Relaxed structures: ZnTe/Zn0.75Mg0.25Te on ZnTe(001)

Each layer is strained to the substrate's lattice, and an alloy is one quasirandom cell.

A superlattice of the two layers (Mg5Te48Zn43), relaxed in r2SCAN:
96
Lattice="8.6083 0 0 0 8.6083 0 0 0 37.118" pbc="T T T"
Zn 4.308 0.005 0.711
Zn 8.603 0.005 0.726
Zn 4.307 4.297 0.704
Zn 8.6 4.296 0.699
Te 2.155 0.003 2.237
Te 6.452 0.003 2.248
Te 2.149 4.3 2.225
Te 6.455 4.299 2.236
Zn 2.152 2.154 3.764
Zn 6.454 2.153 3.774
Zn 2.152 6.454 3.757
Zn 6.455 6.454 3.766
Te 0.001 2.153 5.294
Te 4.3 2.154 5.295
Te 0.001 6.456 5.288
Te 4.301 6.456 5.29
Zn 4.3 0 6.82
Zn 8.607 -0.001 6.82
Zn 4.3 4.307 6.82
Zn 8.607 4.307 6.82
Te 6.453 0 8.349
Te 2.151 4.305 8.348
Te 6.453 4.305 8.346
Te 2.15 0 8.352
Zn 2.151 2.154 9.879
Zn 6.453 2.154 9.878
Zn 2.152 6.454 9.88
Zn 6.453 6.455 9.879
Te 4.303 2.156 11.407
Te 8.606 2.162 11.401
Te 8.606 6.449 11.401
Te 4.302 6.455 11.408
Zn 4.302 0.002 12.93
Zn 8.607 0.001 12.907
Zn 4.301 4.306 12.94
Zn 8.605 4.306 12.943
Te 2.138 0.002 14.44
Te 6.468 0.001 14.438
Te 2.151 4.305 14.47
Te 6.452 4.306 14.47
Zn 2.142 2.141 15.982
Zn 6.465 2.141 15.98
Zn 2.144 6.47 15.98
Zn 6.463 6.47 15.979
Te 4.305 2.08 17.487
Te 8.606 2.155 17.525
Te 4.305 6.523 17.49
Te 8.607 6.46 17.524
Zn 0 0.001 19.056
Zn 0.004 4.31 19.056
Mg 4.314 4.299 19.1
Zn 4.302 8.606 19.102
Te 2.128 0.009 20.614
Te 6.48 0.006 20.622
Te 2.068 4.299 20.672
Te 6.552 4.306 20.686
Zn 2.097 2.143 22.183
Zn 6.514 2.143 22.187
Zn 2.102 6.471 22.154
Zn 6.513 6.476 22.178
Te 4.303 2.152 23.63
Te 4.295 6.459 23.603
Te 0.006 2.144 23.802
Te 0.02 6.466 23.768
Zn 0.026 4.325 25.327
Mg 4.289 4.319 25.315
Zn 0.026 8.59 25.327
Mg 4.285 8.596 25.316
Te 6.527 4.368 26.913
Te 6.532 8.54 26.896
Te 2.076 0.003 26.975
Te 2.087 4.303 26.987
Zn 2.088 2.145 28.525
Mg 6.497 2.138 28.518
Zn 2.101 6.464 28.515
Zn 6.511 6.464 28.511
Te 4.307 6.517 29.983
Te 4.228 2.082 30.06
Te 0.003 6.456 30.123
Te 0.058 2.156 30.201
Mg 4.298 4.32 31.641
Zn 4.283 8.58 31.638
Zn 0.026 4.328 31.699
Zn 0.022 8.587 31.694
Te 2.167 8.587 33.228
Te 6.443 8.603 33.188
Te 2.109 4.318 33.294
Te 6.516 4.311 33.262
Zn 2.148 2.135 34.769
Zn 6.462 2.136 34.752
Zn 2.148 6.468 34.803
Zn 6.462 6.477 34.767
Te 4.309 2.147 36.287
Te 8.604 2.134 36.297
Te 4.314 6.46 36.305
Te 8.599 6.471 36.316
